Relaxed surfaces of Rh3Se2La5 (R-3m)

Miller indices refer to the conventional cell with roughly a = 4.2 Å, c = 51.8 Å. A slab's termination, or an adsorbate's site, needn't be the most stable one. Unless it was free, the lattice is the bulk crystal's, which may come from another functional.

A (0001) slab (5 La, 3 Rh and 2 Se atoms), relaxed in r2SCAN with the first 4 atoms held:
10
Lattice="4.2525 0 0 -2.1263 3.6828 0 0 0 30.7196" pbc="T T F"
La 0 0 13.497
Rh 0 2.455 15.147
La 2.126 1.228 16.64
Rh 0 2.455 18.198
Se 0 0 7.979
La 2.126 1.228 9.438
Se 0 2.455 11.446
La 0 0 19.747
Rh 0 2.455 21.4
La 2.126 1.228 22.793

A (01-12) slab (15 La, 9 Rh and 6 Se atoms), relaxed in r2SCAN:
30
Lattice="4.2525 0 0 0 17.3996 0 0 0 26.6892" pbc="T T F"
La 0 12.573 8.272
La 0 0.873 8.733
Se 2.126 10.199 8.798
Rh 2.126 13.914 9.278
Rh 2.126 16.707 9.475
La 0 8.377 9.854
Rh 2.126 2.287 9.966
Se 2.126 6.344 10.563
La 0 15.119 10.84
La 0 3.957 11.3
La 2.126 11.869 11.706
La 2.126 0.66 12.208
Se 0 9.621 12.498
Rh 0 13.299 13.071
La 2.126 7.661 13.345
Rh 0 16.36 13.345
Rh 0 2.022 13.618
Se 0 5.7 14.191
La 2.126 14.661 14.482
La 2.126 3.452 14.983
La 0 11.364 15.389
La 0 0.202 15.849
Se 2.126 8.977 16.126
Rh 2.126 13.034 16.723
La 0 6.944 16.836
Rh 2.126 16.014 17.214
Rh 2.126 1.407 17.411
Se 2.126 5.122 17.891
La 0 14.448 17.956
La 0 2.748 18.417

A (01-15) slab (15 La, 9 Rh and 6 Se atoms), relaxed in r2SCAN with the first 12 atoms held:
30
Lattice="4.2525 0 0 2.1263 18.2865 0 0 0 25.9458" pbc="T T F"
La 4.253 13.934 11.188
La 2.126 10.562 11.289
Rh 4.253 0.402 11.579
Se 4.253 8.128 11.725
La 2.126 6.053 12.289
Se 4.253 3.978 12.853
Rh 4.253 11.703 12.999
La 2.126 1.544 13.289
La 2.126 16.458 13.39
Rh 4.253 14.578 14.023
La 2.126 12.698 14.657
La 4.253 9.325 14.758
La 4.253 11.988 8.128
Se 2.126 9.541 8.169
La 4.253 7.557 8.886
Se 2.126 5.464 9.216
Rh 2.126 13.083 9.391
La 4.253 17.28 9.731
La 4.253 3.065 9.868
Rh 2.126 1.661 10.238
Rh 2.126 15.755 10.366
Se 2.126 6.901 15.21
Rh 4.253 17.403 15.228
La 4.253 4.809 15.638
La 4.253 0.526 16.448
Se 2.126 2.878 16.451
Rh 2.126 10.497 16.469
La 4.253 15.156 16.926
Rh 2.126 13.332 17.471
La 4.253 11.518 17.919

A (01-18) slab (20 La, 12 Rh and 8 Se atoms), relaxed in r2SCAN with the first 18 atoms held:
40
Lattice="4.2525 0 0 0 19.8284 0 0 0 27.2202" pbc="T T F"
Se 2.126 4.76 11.122
La 0 7.232 11.118
La 0 2.618 11.314
Rh 0 12.532 11.314
Se 2.126 0.476 11.506
La 0 17.832 11.509
La 2.126 10.57 11.608
Rh 0 15.184 12.825
Rh 2.126 8.057 13.002
La 0 12.67 14.219
Se 0 2.936 14.321
La 2.126 5.408 14.318
La 2.126 0.794 14.513
Rh 2.126 10.708 14.513
La 2.126 16.008 14.709
Se 0 18.481 14.705
La 0 8.746 14.807
Rh 2.126 13.359 16.025
Se 0 6.44 7.819
La 0 16.209 7.833
Rh 2.126 14.421 8.147
Se 0 2.207 8.199
La 2.126 4.37 8.248
La 2.126 8.759 8.184
La 0 12.465 8.42
La 2.126 19.784 8.62
Rh 2.126 17.12 9.498
Rh 0 9.896 9.704
La 2.126 14.52 10.99
Rh 0 6.408 16.376
Rh 2.126 4.839 17.267
La 0 3.391 17.371
La 2.126 11.016 17.353
Se 2.126 0.901 17.606
La 0 18.588 17.622
Rh 0 9.07 17.859
La 0 14.007 18.027
Se 2.126 16.577 18.048
La 2.126 7.442 18.25
Rh 0 11.794 19.047

A (01-18) slab (40 La, 24 Rh and 16 Se atoms), relaxed in r2SCAN:
80
Lattice="8.505 0 0 0 19.8284 0 0 0 28.6137" pbc="T T F"
Rh 6.399 15.192 8.289
La 8.485 19.489 8.81
La 4.253 0.02 9.183
Se 4.267 10.195 9.286
Se 8.494 10.198 9.282
Rh 6.417 17.919 9.321
Rh 2.153 17.99 9.421
La 6.378 12.707 9.547
Se 4.256 6.033 9.616
Rh 0.002 2.301 9.729
Se 0.002 6.037 9.667
La 2.125 8.179 9.708
La 6.384 8.173 9.693
La 2.13 12.411 9.727
La 0.022 15.898 9.734
La 4.276 15.941 9.679
La 6.356 3.626 9.905
La 2.159 3.652 9.908
Rh 2.144 0.836 10.784
Rh 6.371 0.778 10.751
Rh 0.076 13.505 11.318
Rh 4.172 13.528 11.291
La 2.12 18.155 12.241
La 6.393 18.153 12.238
Se 2.122 8.423 12.613
Se 6.383 8.426 12.602
La 4.265 10.853 12.627
La 8.491 10.859 12.634
Rh 0.001 16.164 12.639
Rh 4.259 16.179 12.636
La 4.254 6.272 12.735
La 8.504 6.253 12.734
La 4.254 1.589 12.757
La 8.496 1.65 12.755
Se 2.137 4.103 12.903
Se 6.367 4.102 12.902
La 2.142 14.227 13.132
La 6.364 14.226 13.084
Rh 4.26 18.806 14.109
Rh 8.498 18.86 14.078
Rh 2.133 11.677 14.536
Rh 6.371 11.731 14.504
La 4.268 16.311 15.53
La 8.489 16.309 15.481
Se 4.264 6.606 15.712
Se 8.494 6.605 15.711
La 6.377 4.436 15.879
La 2.127 4.455 15.88
La 2.135 9.059 15.858
La 6.378 9.119 15.857
Se 0.004 2.286 16.001
Se 4.248 2.282 16.012
Rh 2.125 14.373 15.974
Rh 6.373 14.357 15.978
La 2.14 19.678 15.979
La 6.367 19.684 15.986
La 0.006 12.382 16.373
La 4.238 12.384 16.376
Rh 2.05 17.032 17.296
Rh 6.459 17.009 17.323
Rh 8.487 9.872 17.83
Rh 4.261 9.93 17.863
La 4.275 7.082 18.708
La 8.473 7.056 18.706
La 0.001 2.529 18.905
La 4.248 2.535 18.921
Se 2.124 4.671 18.947
Rh 2.124 8.408 18.885
La 2.104 14.639 18.88
La 6.356 14.596 18.935
La 8.502 18.126 18.887
Se 6.375 4.675 18.998
La 4.254 17.83 19.067
Rh 8.478 12.546 19.193
Se 2.137 0.511 19.331
Se 6.365 0.513 19.328
Rh 4.214 12.618 19.292
La 6.378 10.689 19.431
La 2.146 11.047 19.804
Rh 4.232 15.344 20.325
